Relaxed structures: GeBiTe3

Sheets with different numbers of (0001) layers were taken from layered GeBiTe3, stacked as in the bulk. Indices refer to the conventional cell of the ordered crystal (P-31m). Each sheet stands free in vacuum, and its atoms and in-plane lattice relaxed.

GeBiTe3 (P-31m), relaxed in rVV10:
{"group": "P-31m", "cell": {"a": 7.514, "c": 7.139}, "sites": [["Bi", "2c", "1/3", "2/3", 0], ["Ge", "2e", 0, 0, 0.1732], ["Te", "6k", 0, 0.337, 0.2865]]}

GeBiTe3 (P-31m), relaxed in r2SCAN+D3(BJ)-ATM:
{"group": "P-31m", "cell": {"a": 7.367, "c": 7.328}, "sites": [["Bi", "2c", "1/3", "2/3", 0], ["Ge", "2e", 0, 0, 0.1645], ["Te", "6k", 0, 0.3344, 0.274]]}

A sheet of GeBiTe3 (P-31m), 1 layer, relaxed in r2SCAN+D3(BJ):
10
Lattice="7.3426 0 0 -3.6713 6.3589 0 0 0 17.0943" pbc="T T F"
Te 2.455 0 6.531
Te -1.227 2.126 6.531
Te 2.444 4.233 6.531
Ge 0 0 7.343
Bi 3.671 2.12 8.547
Bi 0 4.239 8.547
Ge 0 0 9.752
Te 4.888 0 10.563
Te 1.227 2.126 10.563
Te -2.444 4.233 10.563

A sheet of GeBiTe3 (P-31m), 1 layer, relaxed in rVV10:
10
Lattice="7.4467 0 0 -3.7233 6.449 0 0 0 17.0943" pbc="T T F"
Te 2.509 0 6.488
Te -1.255 2.173 6.488
Te 2.469 4.276 6.488
Ge 0 0 7.313
Bi 3.723 2.15 8.547
Bi 0 4.299 8.547
Ge 0 0 9.781
Te 4.938 0 10.606
Te 1.255 2.173 10.606
Te -2.469 4.276 10.606

A sheet of GeBiTe3 (P-31m), 1 layer, relaxed in r2SCAN+D3(BJ)-ATM:
10
Lattice="7.3475 0 0 -3.6737 6.3631 0 0 0 17.0943" pbc="T T F"
Te 2.456 0 6.533
Te -1.228 2.127 6.533
Te 2.446 4.237 6.533
Ge 0 0 7.343
Bi 3.674 2.121 8.547
Bi 0 4.242 8.547
Ge 0 0 9.751
Te 4.892 0 10.561
Te 1.228 2.127 10.561
Te -2.446 4.237 10.561

A sheet of GeBiTe3 (P-31m), 2 layers, relaxed in r2SCAN+D3(BJ):
20
Lattice="7.3494 0 0 -3.6747 6.3648 0 0 0 24.2363" pbc="T T F"
Te 2.455 0 6.449
Te -1.227 2.126 6.449
Te 2.447 4.239 6.449
Ge 0 0 7.265
Bi 3.675 2.122 8.456
Bi 0 4.243 8.456
Ge 0 0 9.674
Te 4.888 0 10.474
Te 1.231 2.132 10.474
Te -2.444 4.233 10.474
Te 2.462 0 13.762
Te -1.231 2.132 13.762
Te 2.444 4.233 13.762
Ge 0 0 14.562
Bi 3.675 2.122 15.781
Bi 0 4.243 15.781
Ge 0 0 16.972
Te 4.895 0 17.787
Te 1.227 2.126 17.787
Te -2.447 4.239 17.787

A sheet of GeBiTe3 (P-31m), 2 layers, relaxed in rVV10:
20
Lattice="7.4732 0 0 -3.7366 6.472 0 0 0 24.2363" pbc="T T F"
Te 2.515 0 6.453
Te -1.257 2.178 6.453
Te 2.479 4.294 6.453
Ge 0 0 7.27
Bi 3.737 2.157 8.5
Bi 0 4.315 8.5
Ge 0 0 9.74
Te 4.953 0 10.56
Te 1.26 2.183 10.56
Te -2.476 4.289 10.56
Te 2.52 0 13.676
Te -1.26 2.183 13.676
Te 2.476 4.289 13.676
Ge 0 0 14.497
Bi 3.737 2.157 15.736
Bi 0 4.315 15.736
Ge 0 0 16.966
Te 4.959 0 17.784
Te 1.257 2.178 17.784
Te -2.479 4.294 17.784

A sheet of GeBiTe3 (P-31m), 2 layers, relaxed in r2SCAN+D3(BJ)-ATM:
20
Lattice="7.3567 0 0 -3.6783 6.3711 0 0 0 24.2363" pbc="T T F"
Te 2.456 0 6.432
Te -1.228 2.127 6.432
Te 2.45 4.244 6.432
Ge 0 0 7.246
Bi 3.678 2.124 8.437
Bi 0 4.247 8.437
Ge 0 0 9.656
Te 4.894 0 10.455
Te 1.231 2.133 10.455
Te -2.447 4.238 10.455
Te 2.463 0 13.782
Te -1.231 2.133 13.782
Te 2.447 4.238 13.782
Ge 0 0 14.58
Bi 3.678 2.124 15.799
Bi 0 4.247 15.799
Ge 0 0 16.99
Te 4.901 0 17.804
Te 1.228 2.127 17.804
Te -2.45 4.244 17.804

A sheet of GeBiTe3 (P-31m), 3 layers, relaxed in r2SCAN+D3(BJ):
30
Lattice="7.3564 0 0 -3.6782 6.3708 0 0 0 31.3784" pbc="T T F"
Te 2.457 0 6.405
Te -1.228 2.128 6.405
Te 2.45 4.243 6.405
Ge 0 0 7.217
Bi 3.678 2.124 8.41
Bi 0 4.247 8.41
Ge 0 0 9.627
Te 4.893 0 10.426
Te 1.232 2.133 10.426
Te -2.446 4.237 10.426
Te 2.462 0 13.681
Te -1.231 2.132 13.681
Te 2.447 4.239 13.681
Ge 0 0 14.484
Bi 3.678 2.124 15.689
Bi 0 4.247 15.689
Ge 0 0 16.894
Te 4.895 0 17.697
Te 1.231 2.132 17.697
Te -2.447 4.239 17.697
Te 2.463 0 20.952
Te -1.232 2.133 20.952
Te 2.446 4.237 20.952
Ge 0 0 21.751
Bi 3.678 2.124 22.969
Bi 0 4.247 22.969
Ge 0 0 24.161
Te 4.9 0 24.973
Te 1.228 2.128 24.973
Te -2.45 4.243 24.973

A sheet of GeBiTe3 (P-31m), 3 layers, relaxed in rVV10:
30
Lattice="7.4865 0 0 -3.7433 6.4835 0 0 0 31.3784" pbc="T T F"
Te 2.517 0 6.451
Te -1.259 2.18 6.451
Te 2.485 4.304 6.451
Ge 0 0 7.266
Bi 3.743 2.161 8.494
Bi 0 4.322 8.494
Ge 0 0 9.735
Te 4.962 0 10.551
Te 1.262 2.186 10.551
Te -2.481 4.298 10.551
Te 2.525 0 13.638
Te -1.262 2.186 13.638
Te 2.481 4.297 13.638
Ge 0 0 14.454
Bi 3.743 2.161 15.689
Bi 0 4.322 15.689
Ge 0 0 16.925
Te 4.962 0 17.741
Te 1.262 2.186 17.741
Te -2.481 4.297 17.741
Te 2.524 0 20.828
Te -1.262 2.186 20.828
Te 2.481 4.298 20.828
Ge 0 0 21.643
Bi 3.743 2.161 22.885
Bi 0 4.322 22.885
Ge 0 0 24.113
Te 4.969 0 24.927
Te 1.259 2.18 24.927
Te -2.485 4.304 24.927

A sheet of GeBiTe3 (P-31m), 3 layers, relaxed in r2SCAN+D3(BJ)-ATM:
30
Lattice="7.3641 0 0 -3.6821 6.3775 0 0 0 31.3784" pbc="T T F"
Te 2.457 0 6.365
Te -1.228 2.128 6.365
Te 2.454 4.25 6.365
Ge 0 0 7.178
Bi 3.682 2.126 8.367
Bi 0 4.252 8.367
Ge 0 0 9.587
Te 4.9 0 10.382
Te 1.232 2.134 10.382
Te -2.45 4.243 10.382
Te 2.463 0 13.682
Te -1.231 2.133 13.682
Te 2.451 4.245 13.682
Ge 0 0 14.484
Bi 3.682 2.126 15.689
Bi 0 4.252 15.689
Ge 0 0 16.894
Te 4.901 0 17.697
Te 1.231 2.133 17.697
Te -2.451 4.245 17.697
Te 2.465 0 20.996
Te -1.232 2.134 20.996
Te 2.45 4.243 20.996
Ge 0 0 21.791
Bi 3.682 2.126 23.012
Bi 0 4.252 23.012
Ge 0 0 24.2
Te 4.907 0 25.013
Te 1.228 2.128 25.013
Te -2.454 4.25 25.013

A sheet of GeBiTe3 (P-31m), 4 layers, relaxed in r2SCAN+D3(BJ):
40
Lattice="7.354 0 0 -3.677 6.3687 0 0 0 38.5204" pbc="T T F"
Te 2.455 0 6.31
Te -1.228 2.126 6.31
Te 2.449 4.242 6.31
Ge 0 0 7.125
Bi 3.677 2.123 8.315
Bi 0 4.246 8.315
Ge 0 0 9.534
Te 4.891 0 10.332
Te 1.231 2.133 10.332
Te -2.446 4.236 10.332
Te 2.461 0 13.609
Te -1.231 2.132 13.609
Te 2.446 4.237 13.609
Ge 0 0 14.414
Bi 3.677 2.123 15.618
Bi 0 4.246 15.618
Ge 0 0 16.824
Te 4.892 0 17.627
Te 1.231 2.132 17.627
Te -2.446 4.237 17.627
Te 2.462 0 20.893
Te -1.231 2.132 20.893
Te 2.446 4.237 20.893
Ge 0 0 21.697
Bi 3.677 2.123 22.903
Bi 0 4.246 22.903
Ge 0 0 24.107
Te 4.893 0 24.911
Te 1.231 2.132 24.911
Te -2.446 4.237 24.911
Te 2.463 0 28.188
Te -1.231 2.133 28.188
Te 2.446 4.236 28.188
Ge 0 0 28.986
Bi 3.677 2.123 30.206
Bi 0 4.246 30.206
Ge 0 0 31.396
Te 4.899 0 32.211
Te 1.228 2.126 32.211
Te -2.449 4.242 32.211

A sheet of GeBiTe3 (P-31m), 4 layers, relaxed in rVV10:
40
Lattice="7.4944 0 0 -3.7472 6.4903 0 0 0 38.5204" pbc="T T F"
Te 2.519 0 6.464
Te -1.259 2.181 6.464
Te 2.488 4.309 6.464
Ge 0 0 7.275
Bi 3.747 2.163 8.503
Bi 0 4.327 8.503
Ge 0 0 9.745
Te 4.969 0 10.558
Te 1.263 2.187 10.558
Te -2.484 4.303 10.558
Te 2.526 0 13.634
Te -1.263 2.188 13.634
Te 2.484 4.302 13.634
Ge 0 0 14.448
Bi 3.747 2.163 15.681
Bi 0 4.327 15.681
Ge 0 0 16.92
Te 4.967 0 17.732
Te 1.264 2.189 17.732
Te -2.484 4.302 17.732
Te 2.527 0 20.789
Te -1.264 2.189 20.789
Te 2.484 4.302 20.789
Ge 0 0 21.601
Bi 3.747 2.163 22.839
Bi 0 4.327 22.839
Ge 0 0 24.072
Te 4.968 0 24.887
Te 1.263 2.188 24.887
Te -2.484 4.302 24.887
Te 2.526 0 27.962
Te -1.263 2.187 27.962
Te 2.484 4.303 27.962
Ge 0 0 28.776
Bi 3.747 2.163 30.017
Bi 0 4.327 30.017
Ge 0 0 31.245
Te 4.976 0 32.057
Te 1.259 2.181 32.057
Te -2.488 4.309 32.057

A sheet of GeBiTe3 (P-31m), 4 layers, relaxed in r2SCAN+D3(BJ)-ATM:
40
Lattice="7.3661 0 0 -3.683 6.3792 0 0 0 38.5204" pbc="T T F"
Te 2.457 0 6.286
Te -1.229 2.128 6.286
Te 2.454 4.251 6.286
Ge 0 0 7.098
Bi 3.683 2.126 8.287
Bi 0 4.253 8.287
Ge 0 0 9.507
Te 4.901 0 10.302
Te 1.232 2.135 10.302
Te -2.451 4.245 10.302
Te 2.463 0 13.604
Te -1.232 2.133 13.604
Te 2.451 4.246 13.604
Ge 0 0 14.406
Bi 3.683 2.126 15.61
Bi 0 4.253 15.61
Ge 0 0 16.816
Te 4.903 0 17.617
Te 1.232 2.133 17.617
Te -2.451 4.246 17.617
Te 2.464 0 20.903
Te -1.232 2.133 20.903
Te 2.451 4.246 20.903
Ge 0 0 21.705
Bi 3.683 2.126 22.91
Bi 0 4.253 22.91
Ge 0 0 24.115
Te 4.903 0 24.917
Te 1.232 2.133 24.917
Te -2.451 4.246 24.917
Te 2.465 0 28.219
Te -1.232 2.135 28.219
Te 2.451 4.245 28.219
Ge 0 0 29.014
Bi 3.683 2.126 30.233
Bi 0 4.253 30.233
Ge 0 0 31.423
Te 4.909 0 32.235
Te 1.229 2.128 32.235
Te -2.454 4.251 32.235
